Relaxed structures: Ta2NiAl3

In Ta2NiAl3, one Ni atom in 4 was replaced by Cu, Ag or Au. All runs used one cell of 24 atoms, in which the atoms and the lattice relaxed.

Cu substituting for Ni in Ta2NiAl3 (R-3m), 1 in 4, relaxed in r2SCAN:
{"group": "R-3m", "cell": {"a": 10.164, "c": 11.809}, "sites": [["Al", "18g", 0, 0.25, 0.5], ["Al", "18h", 0.0838, 0.1677, 0.1695], ["Cu", "3a", 0, 0, 0], ["Ni", "9e", 0, 0.5, 0], ["Ta", "6c", 0, 0, 0.3777], ["Ta", "18h", 0.0004, 0.5002, 0.3778]]}

Cu substituting for Ni in Ta2NiAl3 (R-3m), 1 in 4, relaxed in PBEsol:
{"group": "R-3m", "cell": {"a": 10.14, "c": 11.759}, "sites": [["Al", "18g", 0, 0.25, 0.5], ["Al", "18h", 0.0838, 0.1676, 0.1694], ["Cu", "3a", 0, 0, 0], ["Ni", "9e", 0, 0.5, 0], ["Ta", "6c", 0, 0, 0.3779], ["Ta", "18h", 0.0004, 0.5002, 0.378]]}

Cu substituting for Ni in Ta2NiAl3 (R-3m), 1 in 4, relaxed in r2SCAN+SOC:
{"group": "R-3m", "cell": {"a": 10.162, "c": 11.804}, "sites": [["Al", "18g", 0, 0.25, 0.5], ["Al", "18h", 0.0838, 0.1676, 0.1694], ["Cu", "3a", 0, 0, 0], ["Ni", "9e", 0, 0.5, 0], ["Ta", "6c", 0, 0, 0.3776], ["Ta", "18h", 0.0004, 0.5002, 0.3776]]}

Cu substituting for Ni in Ta2NiAl3 (R-3m), 1 in 4, relaxed in HSE06:
{"group": "R-3m", "cell": {"a": 10.176, "c": 11.799}, "sites": [["Al", "18g", 0, 0.2499, 0.5], ["Al", "18h", 0.0839, 0.1678, 0.1702], ["Cu", "3a", 0, 0, 0], ["Ni", "9e", 0, 0.5, 0], ["Ta", "6c", 0, 0, 0.3779], ["Ta", "18h", 0.0003, 0.5002, 0.3779]]}

Ag substituting for Ni in Ta2NiAl3 (R-3m), 1 in 4, relaxed in r2SCAN:
{"group": "R-3m", "cell": {"a": 10.209, "c": 11.893}, "sites": [["Ag", "3a", 0, 0, 0], ["Al", "18g", 0, 0.2497, 0.5], ["Al", "18h", 0.0847, 0.1694, 0.1742], ["Ni", "9e", 0, 0.5, 0], ["Ta", "6c", 0, 0, 0.3783], ["Ta", "18h", 0.0026, 0.5013, 0.3782]]}

Ag substituting for Ni in Ta2NiAl3 (R-3m), 1 in 4, relaxed in PBEsol:
{"group": "R-3m", "cell": {"a": 10.182, "c": 11.845}, "sites": [["Ag", "3a", 0, 0, 0], ["Al", "18g", 0, 0.2497, 0.5], ["Al", "18h", 0.0846, 0.1692, 0.1742], ["Ni", "9e", 0, 0.5, 0], ["Ta", "6c", 0, 0, 0.3786], ["Ta", "18h", 0.0025, 0.5013, 0.3784]]}

Ag substituting for Ni in Ta2NiAl3 (R-3m), 1 in 4, relaxed in r2SCAN+SOC:
{"group": "R-3m", "cell": {"a": 10.207, "c": 11.887}, "sites": [["Ag", "3a", 0, 0, 0], ["Al", "18g", 0, 0.2497, 0.5], ["Al", "18h", 0.0847, 0.1693, 0.1741], ["Ni", "9e", 0, 0.5, 0], ["Ta", "6c", 0, 0, 0.3782], ["Ta", "18h", 0.0028, 0.5014, 0.3781]]}

Ag substituting for Ni in Ta2NiAl3 (R-3m), 1 in 4, relaxed in HSE06:
{"group": "R-3m", "cell": {"a": 10.219, "c": 11.877}, "sites": [["Ag", "3a", 0, 0, 0], ["Al", "18g", 0, 0.2496, 0.5], ["Al", "18h", 0.0848, 0.1695, 0.1749], ["Ni", "9e", 0, 0.5, 0], ["Ta", "6c", 0, 0, 0.3785], ["Ta", "18h", 0.0024, 0.5012, 0.3784]]}

Au substituting for Ni in Ta2NiAl3 (R-3m), 1 in 4, relaxed in r2SCAN:
{"group": "R-3m", "cell": {"a": 10.204, "c": 11.898}, "sites": [["Al", "18g", 0, 0.2497, 0.5], ["Al", "18h", 0.0846, 0.1691, 0.1747], ["Au", "3a", 0, 0, 0], ["Ni", "9e", 0, 0.5, 0], ["Ta", "6c", 0, 0, 0.3786], ["Ta", "18h", 0.0021, 0.5011, 0.3783]]}

Au substituting for Ni in Ta2NiAl3 (R-3m), 1 in 4, relaxed in PBEsol:
{"group": "R-3m", "cell": {"a": 10.178, "c": 11.854}, "sites": [["Al", "18g", 0, 0.2497, 0.5], ["Al", "18h", 0.0845, 0.169, 0.1748], ["Au", "3a", 0, 0, 0], ["Ni", "9e", 0, 0.5, 0], ["Ta", "6c", 0, 0, 0.3789], ["Ta", "18h", 0.0019, 0.501, 0.3785]]}

Au substituting for Ni in Ta2NiAl3 (R-3m), 1 in 4, relaxed in r2SCAN+SOC:
{"group": "R-3m", "cell": {"a": 10.2, "c": 11.89}, "sites": [["Al", "18g", 0, 0.2497, 0.5], ["Al", "18h", 0.0845, 0.169, 0.1746], ["Au", "3a", 0, 0, 0], ["Ni", "9e", 0, 0.5, 0], ["Ta", "6c", 0, 0, 0.3785], ["Ta", "18h", 0.0021, 0.501, 0.3781]]}

Au substituting for Ni in Ta2NiAl3 (R-3m), 1 in 4, relaxed in HSE06:
{"group": "R-3m", "cell": {"a": 10.212, "c": 11.883}, "sites": [["Al", "18g", 0, 0.2497, 0.5], ["Al", "18h", 0.0846, 0.1691, 0.1753], ["Au", "3a", 0, 0, 0], ["Ni", "9e", 0, 0.5, 0], ["Ta", "6c", 0, 0, 0.379], ["Ta", "18h", 0.0016, 0.5008, 0.3785]]}
